Relaxed crystal structures

CsAgTe (I4/mmm), relaxed in r2SCAN+rVV10:
{"group": "I4/mmm", "cell": {"a": 12.472, "c": 7.588}, "sites": [["Cs", "8i", 0.2816, 0, 0], ["Ag", "8h", 0.3749, 0.3749, 0], ["Te", "8j", 0.2054, 0.5, 0]]}

LiAgTe (I4/mmm), relaxed in r2SCAN+rVV10:
{"group": "I4/mmm", "cell": {"a": 12.147, "c": 5.259}, "sites": [["Li", "8i", 0.3638, 0, 0], ["Ag", "8h", 0.3324, 0.3324, 0], ["Te", "8j", 0.1961, 0.5, 0]]}
